Relaxed crystal structures

Pr3Nd2N4 (P-3m1), relaxed in rev-vdW-DF2:
{"group": "P-3m1", "cell": {"a": 3.646, "c": 15.294}, "sites": [["Pr", "1a", 0, 0, 0], ["Pr", "2d", "1/3", "2/3", 0.3812], ["Nd", "2d", "1/3", "2/3", 0.8099], ["N", "2c", 0, 0, 0.2995], ["N", "2d", "1/3", "2/3", 0.1011]]}

PrNdTe (I4/mmm), relaxed in rev-vdW-DF2:
{"group": "I4/mmm", "cell": {"a": 4.505, "c": 17.751}, "sites": [["Pr", "4e", 0, 0, 0.1794], ["Nd", "4c", 0, 0.5, 0], ["Te", "4e", 0, 0, 0.3622]]}

Pr2Nd3Se6 (C2/m), relaxed in rev-vdW-DF2:
{"group": "C2/m", "cell": {"a": 7.265, "b": 12.584, "c": 7.269, "beta": 109.52}, "sites": [["Pr", "4g", 0, 0.1655, 0], ["Nd", "2c", 0, 0, 0.5], ["Nd", "4h", 0, 0.3344, 0.5], ["Se", "4i", 0.2569, 0, 0.2458], ["Se", "8j", 0.2461, 0.3366, 0.2488]]}

Pr2NdSi4 (Immm), relaxed in rev-vdW-DF2:
{"group": "Immm", "cell": {"a": 3.964, "b": 4.432, "c": 17.99}, "sites": [["Pr", "4i", 0, 0, 0.1822], ["Nd", "2b", 0, 0.5, 0.5], ["Si", "4i", 0, 0, 0.3553], ["Si", "4j", 0.5, 0, 0.4345]]}

PrNdSb4 (C2/m), relaxed in rev-vdW-DF2:
{"group": "C2/m", "cell": {"a": 6.144, "b": 6.277, "c": 18.332, "beta": 90}, "sites": [["Pr", "4i", 0.1393, 0, 0.3891], ["Nd", "4i", 0.3595, 0, 0.8905], ["Sb", "4i", 0.1365, 0, 0.0631], ["Sb", "4i", 0.3644, 0, 0.5631], ["Sb", "8j", 0.1253, 0.2502, 0.7513]]}

Pr3Nd2Te6 (C2/m), relaxed in rev-vdW-DF2:
{"group": "C2/m", "cell": {"a": 7.709, "b": 13.355, "c": 7.715, "beta": 109.68}, "sites": [["Pr", "2a", 0, 0, 0], ["Pr", "4g", 0, 0.3295, 0], ["Nd", "4h", 0, 0.1644, 0.5], ["Te", "4i", 0.2607, 0, 0.742], ["Te", "8j", 0.2384, 0.3399, 0.738]]}

PrNdSb (I4/mmm), relaxed in rev-vdW-DF2:
{"group": "I4/mmm", "cell": {"a": 4.556, "c": 17.743}, "sites": [["Pr", "4e", 0, 0, 0.179], ["Nd", "4c", 0, 0.5, 0], ["Sb", "4e", 0, 0, 0.3623]]}

Pr2NdSi2 (P4/mbm), relaxed in rev-vdW-DF2:
{"group": "P4/mbm", "cell": {"a": 7.777, "c": 4.348}, "sites": [["Pr", "4g", 0.1778, 0.6778, 0], ["Nd", "2b", 0, 0, 0.5], ["Si", "4h", 0.389, 0.889, 0.5]]}

PrNdSb2 (R-3m), relaxed in rev-vdW-DF2:
{"group": "R-3m", "cell": {"a": 4.508, "c": 22.085}, "sites": [["Pr", "3a", 0, 0, 0], ["Nd", "3b", 0, 0, 0.5], ["Sb", "6c", 0, 0, 0.2493]]}

PrNdSb4 (C2/m), relaxed in LDA:
{"group": "C2/m", "cell": {"a": 6.041, "b": 6.178, "c": 17.935, "beta": 90}, "sites": [["Pr", "4i", 0.1383, 0, 0.3888], ["Nd", "4i", 0.3605, 0, 0.8903], ["Sb", "4i", 0.1372, 0, 0.0634], ["Sb", "4i", 0.3636, 0, 0.5633], ["Sb", "8j", 0.1241, 0.2502, 0.7515]]}
